Relaxed structures from a DFT study of gaseous ClF; name: chlorine monofluoride

They can include metastable forms and fragments. An ion may have rearranged or come apart. Learned potentials proposed many of the starting structures.

The neutral form of ClF (1 Cl and 1 F atoms, singlet), relaxed in ωB97X-D3(BJ):
2
pbc="F F F"
Cl 0.631 -0.073 -0.505
F -0.631 0.073 0.505

The cation of ClF (1 Cl and 1 F atoms, charge +1, doublet), relaxed in ωB97X-D3(BJ):
2
pbc="F F F"
Cl 0.607 -0.059 -0.458
F -0.607 0.059 0.458

The anion of ClF (1 Cl and 1 F atoms, charge -1, doublet), relaxed in ωB97X-D3(BJ):
2
pbc="F F F"
Cl 0.869 -0.122 -0.672
F -0.869 0.122 0.672
